Relaxed surfaces of MgAgAl (Cmcm)

Miller indices refer to the conventional cell with roughly a = 5.4 Å, b = 9.3 Å, c = 8.8 Å. A slab's termination, or an adsorbate's site, needn't be the most stable one. Unless it was free, the lattice is the bulk crystal's, which may come from another functional.

A (110) slab (12 Ag, 12 Al and 12 Mg atoms), relaxed in r2SCAN:
36
Lattice="5.2878 0 0 0 8.8585 0 0 0 26.6535" pbc="T T F"
Al 2.593 6.644 7.106
Mg 5.193 5.013 7.367
Mg 5.193 8.275 7.367
Al 3.733 2.215 7.767
Ag 0.945 2.215 7.88
Ag 2.517 0.006 8.643
Ag 2.517 4.423 8.643
Al 1.323 6.644 9.547
Ag 3.984 6.644 9.662
Al 2.434 2.215 10.149
Mg 5.121 0.579 10.246
Mg 5.121 3.851 10.246
Mg 2.56 4.983 11.825
Mg 2.56 8.305 11.825
Al 0.028 6.644 11.856
Al 1.102 2.215 12.443
Ag 3.676 2.215 12.449
Ag 5.172 0 13.327
Ag 5.172 4.429 13.327
Ag 1.38 6.644 14.204
Al 3.955 6.644 14.21
Mg 2.496 0.553 14.828
Al 5.029 2.215 14.798
Mg 2.496 3.876 14.828
Mg 5.224 5.008 16.407
Mg 5.224 8.28 16.407
Al 2.622 6.644 16.505
Ag 1.073 2.215 16.991
Al 3.734 2.215 17.107
Ag 2.54 4.436 18.011
Ag 2.54 8.852 18.011
Ag 4.112 6.644 18.773
Al 1.323 6.644 18.887
Mg 5.151 0.584 19.286
Mg 5.151 3.845 19.286
Al 2.464 2.215 19.547

A (110) slab (12 Ag, 12 Al and 12 Mg atoms), relaxed in r2SCAN:
36
Lattice="5.2878 0 0 0 8.8585 0 0 0 28.2368" pbc="T T F"
Ag 5.081 4.429 7.59
Al 3.906 6.754 7.925
Ag 1.25 6.755 8.169
Al 5.104 2.049 8.518
Mg 2.469 3.913 8.675
Mg 2.492 0.489 8.757
Al 2.695 6.663 10.328
Mg 5.197 8.317 10.29
Mg 5.192 5.006 10.35
Ag 1.047 2.208 10.896
Al 3.756 2.196 10.867
Ag 2.526 4.422 11.801
Ag 2.537 8.855 11.843
Al 1.317 6.64 12.65
Ag 4.015 6.623 12.747
Mg 5.166 0.551 13.319
Al 2.441 2.21 13.258
Mg 5.161 3.865 13.331
Mg 2.592 4.981 14.918
Mg 2.598 8.294 14.906
Al 0.029 6.64 14.979
Ag 3.743 2.194 15.489
Al 1.153 2.211 15.586
Ag 5.221 4.426 16.394
Ag 5.232 8.851 16.436
Ag 1.424 6.638 17.341
Al 4.002 6.625 17.37
Mg 2.567 0.576 17.886
Al 5.063 2.234 17.909
Mg 2.562 3.888 17.947
Mg 5.267 4.918 19.48
Mg 0.001 8.342 19.562
Al 2.655 6.478 19.719
Ag 1.22 2.326 20.067
Al 3.853 2.325 20.312
Ag 2.678 0 20.646

A (111) slab (24 Ag, 24 Al and 24 Mg atoms), relaxed in r2SCAN with the first 26 atoms held:
72
Lattice="10.3167 0 0 2.6511 10.238 0 0 0 26.6729" pbc="T T F"
Mg 1.506 2.4 11.291
Mg 2.832 7.519 11.291
Mg 6.695 3.849 11.932
Mg 8.02 8.968 11.932
Al 3.551 4.495 12.101
Al 4.876 9.614 12.101
Ag 10.025 0.195 12.38
Ag 11.35 5.314 12.38
Al 7.508 1.014 12.659
Al 8.834 6.133 12.659
Mg 4.364 1.66 12.828
Mg 5.689 6.779 12.828
Mg 9.552 3.109 13.469
Mg 10.878 8.228 13.469
Al 1.527 0.964 14.165
Ag 2.164 3.466 14.185
Al 2.852 6.083 14.165
Ag 3.489 8.585 14.185
Ag 4.837 4.329 14.426
Ag 6.162 9.448 14.426
Ag 6.185 0.073 14.666
Al 6.822 2.575 14.686
Ag 7.51 5.192 14.666
Al 8.147 7.694 14.686
Mg 9.113 0.43 15.382
Mg 10.438 5.549 15.382
Mg 4.349 4.439 7.506
Al 5.028 1.591 7.898
Al 6.326 6.529 7.89
Mg 7.973 0.788 8.035
Mg 9.252 5.953 8.033
Ag 3.612 7.277 8.337
Ag 2.373 2.458 8.375
Al 10.151 3.025 8.373
Al 11.459 8.137 8.367
Mg 8.327 8.894 8.725
Mg 7.134 3.726 8.778
Mg 1.849 5.164 9.328
Mg 3.301 10.222 9.273
Al 5.554 8.139 9.93
Ag 3.509 0.418 10.038
Al 4.31 2.977 10.111
Ag 4.887 5.535 10.198
Ag 6.206 1.185 10.393
Ag 7.519 6.358 10.402
Ag 8.912 2.04 10.586
Al 9.533 4.519 10.581
Ag 10.233 7.164 10.585
Al 10.887 9.629 10.585
Mg 3.985 1.84 16.011
Mg 5.332 6.962 16.022
Al 0.806 2.547 16.2
Al 2.188 7.67 16.194
Ag 8.658 3.34 16.367
Ag 9.999 8.467 16.429
Al 6.117 4.188 16.738
Al 7.483 9.283 16.791
Mg 2.981 4.788 17.118
Mg 4.243 9.946 17.075
Mg 6.848 1.023 17.574
Mg 8.217 6.28 17.568
Ag 11.086 6.535 18.147
Ag 9.637 1.488 18.26
Al 11.823 9.221 18.285
Ag 2.156 2.296 18.392
Al 10.436 4.101 18.366
Ag 3.518 7.347 18.415
Ag 6.153 8.164 18.645
Ag 4.926 2.973 18.695
Al 4.041 0.556 18.812
Al 5.501 5.633 18.901
Mg 7.677 3.571 19.169

A (112) slab (16 Ag, 16 Al and 16 Mg atoms), relaxed in r2SCAN:
48
Lattice="5.2878 0 0 0.1155 12.7893 0 0 0 26.8764" pbc="T T F"
Mg 5.171 3.445 7.545
Ag 3.967 0.671 7.74
Al 1.322 0.78 7.659
Al 5.13 6.596 8.01
Mg 2.747 10.825 8.149
Ag 5.158 9.054 8.617
Ag 2.545 2.779 8.755
Al 0.13 11.746 9.11
Mg 2.526 7.688 9.183
Al 3.731 5.004 9.596
Ag 1.053 4.983 9.697
Mg 5.161 2.044 10.191
Mg 2.523 0.182 10.434
Ag 1.461 10.071 10.768
Al 4.053 10.124 10.797
Mg 5.254 7.33 11.149
Al 2.455 3.311 11.318
Ag 5.288 12.221 11.846
Ag 2.583 5.871 11.885
Al 2.711 8.493 12.385
Mg 5.164 4.389 12.502
Ag 3.682 1.604 12.829
Al 1.113 1.602 12.853
Mg 2.597 11.547 13.317
Mg 5.277 9.67 13.56
Al 1.357 6.825 14.024
Ag 4.076 6.824 14.048
Mg 2.595 4.039 14.374
Al 5.163 12.723 14.492
Ag 5.176 2.557 14.992
Ag 2.586 8.996 15.03
Al 5.304 5.116 15.558
Mg 2.504 1.097 15.727
Ag 1.125 11.146 16.108
Al 3.821 11.093 16.08
Mg 5.235 8.245 16.442
Mg 2.597 6.384 16.685
Ag 1.418 3.445 17.179
Al 4.028 3.423 17.28
Mg 5.233 0.74 17.694
Al 2.457 9.47 17.766
Ag 5.213 5.649 18.121
Ag 2.716 12.162 18.26
Mg 5.127 10.392 18.727
Al 2.628 1.832 18.866
Ag 3.792 7.757 19.137
Al 1.148 7.647 19.218
Mg 2.587 4.982 19.331

A (001) slab (8 Ag, 8 Al and 8 Mg atoms), relaxed in r2SCAN with the first 12 atoms held:
24
Lattice="5.2878 0 0 2.5862 4.6123 0 0 0 30.453" pbc="T T F"
Mg 2.586 1.515 11.629
Ag 0 0 12.18
Mg 5.288 3.098 12.73
Ag 1.506 0.882 14.394
Al 4.087 0.859 14.394
Al 2.748 3.145 14.394
Mg 5.288 3.098 16.059
Ag 0 0 16.609
Mg 2.586 1.515 17.16
Al 5.126 1.467 18.824
Ag 6.368 3.73 18.824
Al 3.787 3.753 18.824
Mg 5.19 3.04 7.353
Ag 0.051 0.03 7.688
Mg 2.564 1.502 8.229
Al 5.13 1.475 9.941
Al 3.796 3.753 9.941
Ag 6.389 3.743 9.989
Mg 2.581 1.512 20.52
Ag 7.833 4.588 21.032
Mg 5.271 3.088 21.807
Ag 1.424 0.834 23.248
Al 4.03 0.814 23.335
Al 2.681 3.117 23.335

A (101) slab (20 Ag, 20 Al and 20 Mg atoms), relaxed in r2SCAN:
60
Lattice="9.1254 0 0 0 10.3463 0 0 0 25.8416" pbc="T T F"
Ag 1.714 8.659 7.516
Mg 7.54 1.944 8.246
Al 5.13 4.115 8.209
Mg 6.15 7.001 8.23
Al 4.019 9.23 8.212
Al 8.448 9.186 8.207
Al 0.729 3.955 8.254
Ag 0.03 6.637 8.399
Ag 4.561 1.62 8.493
Mg 1.579 0.985 8.61
Mg 2.978 6.17 8.568
Ag 7.417 4.675 9.439
Ag 6.28 9.873 9.404
Mg 2.984 3.315 10.293
Mg 1.582 8.461 10.384
Al 3.924 0.2 10.616
Al 8.496 0.166 10.589
Al 0.642 5.341 10.609
Al 5.184 5.356 10.599
Ag 9.118 2.795 10.683
Ag 4.57 7.99 10.659
Mg 6.109 2.36 10.948
Mg 7.591 7.504 10.926
Ag 1.715 0.886 11.786
Ag 2.847 6.07 11.788
Mg 7.568 4.637 12.636
Mg 6.121 9.808 12.612
Al 3.924 1.552 12.914
Al 8.493 1.55 12.947
Ag 4.563 4.142 12.921
Al 0.633 6.735 12.894
Al 5.202 6.732 12.928
Ag 0 9.316 12.921
Mg 1.558 3.647 13.206
Mg 3.005 8.823 13.229
Ag 6.278 2.214 14.053
Ag 7.411 7.398 14.056
Mg 1.535 0.78 14.916
Mg 3.017 5.924 14.894
Ag 4.555 0.295 15.183
Al 3.942 2.928 15.242
Al 8.484 2.944 15.232
Ag 0.007 5.49 15.159
Al 5.201 8.085 15.225
Al 0.629 8.119 15.252
Mg 6.142 4.97 15.549
Mg 7.544 10.17 15.458
Ag 1.708 3.61 16.402
Ag 2.846 8.758 16.438
Mg 7.546 7.3 17.231
Mg 6.147 2.115 17.274
Ag 4.565 6.665 17.349
Ag 9.095 1.648 17.443
Mg 2.976 1.284 17.612
Al 3.995 4.17 17.633
Al 8.396 4.33 17.588
Mg 1.585 6.34 17.595
Al 0.678 9.446 17.635
Al 5.107 9.401 17.63
Ag 7.411 9.972 18.326

A (113) slab (20 Ag, 20 Al and 20 Mg atoms), relaxed in r2SCAN with the first 19 atoms held:
60
Lattice="5.2878 0 0 -2.4706 16.4296 0 0 0 26.6649" pbc="T T F"
Ag -1.39 14.482 11.076
Al 1.316 14.463 11.089
Mg 2.586 0.816 11.283
Al 0.162 4.818 12.004
Ag 2.702 8.661 12.174
Al -0.047 12.504 12.343
Mg 0.001 0.076 13.064
Ag 1.506 2.839 13.271
Al 4.087 2.859 13.259
Mg 2.702 5.755 13.38
Ag 0.116 14.933 13.417
Mg -0.001 7.682 13.454
Al -1.386 10.578 13.576
Ag 1.196 10.598 13.563
Mg 2.701 13.361 13.77
Al 2.748 0.934 14.491
Ag 0 4.776 14.661
Al 2.539 8.619 14.83
Mg 0.116 12.621 15.551
Ag 2.757 16.007 7.444
Al 2.589 3.878 7.555
Mg 0.166 7.915 8.319
Al -1.115 10.687 8.316
Al 1.182 1.847 8.42
Ag 1.507 10.584 8.409
Mg 2.676 13.394 8.417
Ag 2.589 6.189 8.454
Mg 0.078 15.419 8.525
Ag 3.777 1.833 8.585
Mg -0.031 4.632 8.742
Al 2.857 8.675 9.441
Ag 0.079 12.602 9.613
Al 2.678 16.423 9.958
Mg 2.695 3.943 10.624
Ag 4.169 6.691 10.775
Al 1.473 6.773 10.79
Ag 0.031 2.412 10.908
Mg 0.071 9.66 10.937
Mg 2.686 11.59 10.968
Ag 1.61 15.333 15.72
Al -1.118 15.404 15.719
Mg 0.031 1.873 15.813
Mg 2.644 3.792 15.895
Ag 2.7 11.115 15.889
Al 1.236 6.666 16.043
Ag 3.828 6.754 16.073
Mg 0.016 9.498 16.207
Ag 2.633 0.792 17.226
Al 2.829 13.58 17.224
Al -0.133 4.756 17.394
Mg 2.728 8.798 18.113
Mg 0.027 0.046 18.241
Ag -1.098 11.614 18.231
Mg 0.18 14.385 18.17
Al 1.481 11.529 18.274
Ag 1.215 2.833 18.412
Ag 0.126 7.247 18.387
Al 3.845 2.722 18.497
Mg 2.55 5.506 18.516
Al 0.097 9.566 19.289
